Relaxed crystal structures

ErNiH3 (Pm-3m), relaxed in r2SCAN:
{"group": "Pm-3m", "cell": {"a": 3.47}, "sites": [["Er", "1a", 0, 0, 0], ["Ni", "1b", 0.5, 0.5, 0.5], ["H", "3c", 0, 0.5, 0.5]]}
